Relaxed structures: P63/mmc Zr(10-10) on C2/m ZnV2O6(001)

4 cells of Zr(10-10) on 4 of ZnV2O6(001), with [0001] along [1-10]; the film is strained by +1.0% and −4.2% in the plane and +1.2% along its normal. The learned potential PET-MAD placed the film on the substrate, for up to three pairs of terminations. DFT then relaxed up to 6 Å on each side of the interface, with the rest of the substrate held and the rest of the film rigid, and the same atoms of each slab alone.

The interface (O96V32Zn16Zr40), relaxed in r2SCAN+rVV10:
184
Lattice="1.7477 4.6048 0 -12.2341 4.6048 0 0 0 50.4" pbc="T T F"
O -8.738 3.442 6.944
O -5.243 3.442 6.944
O -1.747 3.442 6.944
O -10.486 8.047 6.944
V -6.987 3.667 7.58
V -3.491 3.667 7.58
V 0.004 3.667 7.58
V -8.734 8.272 7.58
O -10.483 5.226 8.071
O -6.987 5.226 8.071
O -3.492 5.226 8.071
O 0.004 5.226 8.071
O -6.986 2.744 8.97
O -3.491 2.744 8.97
O 0.005 2.744 8.97
O -8.734 7.349 8.97
Zn -1.748 1.667 9.714
Zn -10.487 6.272 9.714
Zn -6.992 6.272 9.714
Zn -3.496 6.272 9.714
O 0.002 0.462 10.39
O -8.737 5.067 10.39
O -5.241 5.067 10.39
O -1.746 5.067 10.39
O -5.242 2.608 11.423
O -1.746 2.608 11.423
O -10.485 7.213 11.423
O -6.989 7.213 11.423
V -8.736 4.248 11.828
V -5.241 4.248 11.828
V -1.745 4.248 11.828
V -10.484 8.853 11.828
O -10.486 4.485 12.356
O -6.991 4.485 12.356
O -3.496 4.485 12.356
O 0 4.485 12.356
O 0 1.294 13.117
O -8.739 5.899 13.117
O -5.243 5.899 13.117
O -1.748 5.899 13.117
V -1.748 1.55 13.631
V -10.486 6.154 13.631
V -6.991 6.154 13.631
V -3.496 6.154 13.631
O -5.243 3.196 14.023
O -1.748 3.196 14.023
O -10.486 7.8 14.023
O -6.991 7.8 14.023
O -1.748 0.727 15.086
O -10.486 5.331 15.086
O -6.991 5.331 15.086
O -3.496 5.331 15.086
Zn -8.739 4.154 15.733
Zn -5.243 4.154 15.733
Zn -1.748 4.154 15.733
Zn -10.486 8.759 15.733
O -6.991 2.976 16.381
O -3.496 2.976 16.381
O 0 2.976 16.381
O -8.739 7.581 16.381
O 0 0.507 17.444
O -8.739 5.112 17.444
O -5.243 5.112 17.444
O -1.748 5.112 17.444
V -3.496 2.153 17.836
V 0 2.153 17.836
V -8.739 6.758 17.836
V -5.243 6.758 17.836
O -5.243 2.409 18.35
O -1.748 2.409 18.35
O -10.486 7.013 18.35
O -6.991 7.013 18.35
O -6.991 3.822 19.111
O -3.496 3.822 19.111
O 0 3.822 19.111
O -8.739 8.427 19.111
V -8.739 4.077 19.625
V -5.243 4.077 19.625
V -1.748 4.077 19.625
V -10.486 8.682 19.625
O 0 1.119 20.017
O -8.739 5.723 20.017
O -5.243 5.723 20.017
O -1.748 5.723 20.017
O -5.243 3.254 21.08
O -1.748 3.254 21.08
O -10.486 7.859 21.08
O -6.991 7.859 21.08
Zn -3.496 2.077 21.727
Zn 0 2.077 21.727
Zn -8.739 6.682 21.727
Zn -5.243 6.682 21.727
O -1.748 0.899 22.375
O -10.486 5.504 22.375
O -6.991 5.504 22.375
O -3.496 5.504 22.375
O -6.991 3.035 23.438
O -3.496 3.035 23.438
O 0 3.035 23.438
O -8.739 7.64 23.438
V -10.486 4.681 23.83
V -6.991 4.681 23.83
V -3.496 4.681 23.83
V 0 4.681 23.83
O 0 0.332 24.344
O -8.739 4.936 24.344
O -5.243 4.936 24.344
O -1.748 4.936 24.344
O -10.492 6.409 25.035
O -6.978 6.323 25.102
O -1.753 1.661 25.192
V -8.721 6.736 25.426
V 0.008 1.938 25.617
O -3.503 6.017 25.585
V -5.256 6.551 25.692
V -3.467 1.82 25.858
O -8.66 8.36 25.856
O -6.983 3.575 26.042
O -0.094 3.59 26.04
O -3.678 3.437 26.114
O -8.727 5.973 26.946
O 0.135 1.116 27.05
O -5.568 5.819 27.418
Zn -10.361 4.908 27.47
O -3.128 1.32 27.597
Zn -7.361 4.699 27.65
Zn -0.834 4.036 27.743
Zn -4.425 4.194 27.785
O -2.637 3.656 28.463
O -9.405 8.009 28.536
O -6.114 3.376 28.634
O -8.986 4.431 28.836
O 0.126 2.844 28.953
V -2.612 2.178 29.317
V -5.426 6.59 29.366
V -10.717 8.46 29.648
V -8.025 7.484 29.696
O -4.403 5.085 29.836
O -1.587 0.658 29.945
O -7.077 5.698 30.219
O -4.13 2.273 30.438
O -9.984 6.793 30.51
O -7.942 3.239 30.6
Zr -5.872 3.839 30.725
Zr 0.132 1.76 30.763
O -1.616 3.176 30.784
Zr -8.998 5.021 30.962
Zr -3.665 5.646 31.758
Zr -0.34 4.399 32.072
Zr -2.983 2.774 32.214
Zr -6.597 6.637 32.254
Zr -9.581 8.004 32.269
Zr -4.956 3.502 33.998
Zr -10.598 5.641 34.136
Zr -1.148 2.006 34.174
Zr -7.716 4.534 34.187
Zr -2.156 5.063 34.685
Zr 0.961 3.892 35.104
Zr -5.232 6.227 35.116
Zr -8.262 7.38 35.115
Zr 0.047 1.613 36.963
Zr -3.012 2.764 36.963
Zr -6.07 3.915 36.963
Zr -9.129 5.066 36.963
Zr -0.609 4.491 37.909
Zr -3.667 5.642 37.909
Zr -6.726 6.793 37.909
Zr -9.784 7.944 37.909
Zr -1.485 2.195 39.77
Zr -4.543 3.346 39.77
Zr -7.602 4.497 39.77
Zr -10.66 5.649 39.77
Zr 0.918 3.92 40.708
Zr -2.141 5.071 40.708
Zr -5.199 6.223 40.708
Zr -8.258 7.374 40.708
Zr 0.043 1.623 42.537
Zr -3.015 2.775 42.537
Zr -6.074 3.926 42.537
Zr -9.132 5.077 42.537
Zr -0.614 4.503 43.478
Zr -3.673 5.654 43.478
Zr -6.731 6.805 43.478
Zr -9.79 7.956 43.478

The strained slab of P63/mmc Zr(10-10) alone (Zr40), relaxed in r2SCAN+rVV10:
40
Lattice="1.7477 4.6048 0 -12.2341 4.6048 0 0 0 25.6" pbc="T T F"
Zr 0.059 1.602 6.707
Zr -2.999 2.753 6.707
Zr -6.058 3.904 6.707
Zr -9.116 5.055 6.707
Zr -0.595 4.477 7.632
Zr -3.653 5.628 7.632
Zr -6.712 6.779 7.632
Zr -9.77 7.931 7.632
Zr -1.472 2.174 9.487
Zr -4.531 3.325 9.487
Zr -7.589 4.477 9.487
Zr -10.648 5.628 9.487
Zr 0.931 3.9 10.481
Zr -2.127 5.051 10.481
Zr -5.186 6.202 10.481
Zr -8.245 7.353 10.481
Zr 0.058 1.596 12.328
Zr -3.001 2.748 12.328
Zr -6.06 3.899 12.328
Zr -9.118 5.05 12.328
Zr -0.598 4.474 13.274
Zr -3.656 5.626 13.274
Zr -6.715 6.777 13.274
Zr -9.773 7.928 13.274
Zr -1.474 2.178 15.135
Zr -4.533 3.33 15.135
Zr -7.591 4.481 15.135
Zr -10.65 5.632 15.135
Zr 0.928 3.904 16.073
Zr -2.13 5.055 16.073
Zr -5.189 6.206 16.073
Zr -8.247 7.357 16.073
Zr 0.054 1.607 17.901
Zr -3.004 2.758 17.901
Zr -6.063 3.909 17.901
Zr -9.121 5.061 17.901
Zr -0.604 4.486 18.843
Zr -3.662 5.637 18.843
Zr -6.721 6.789 18.843
Zr -9.779 7.94 18.843
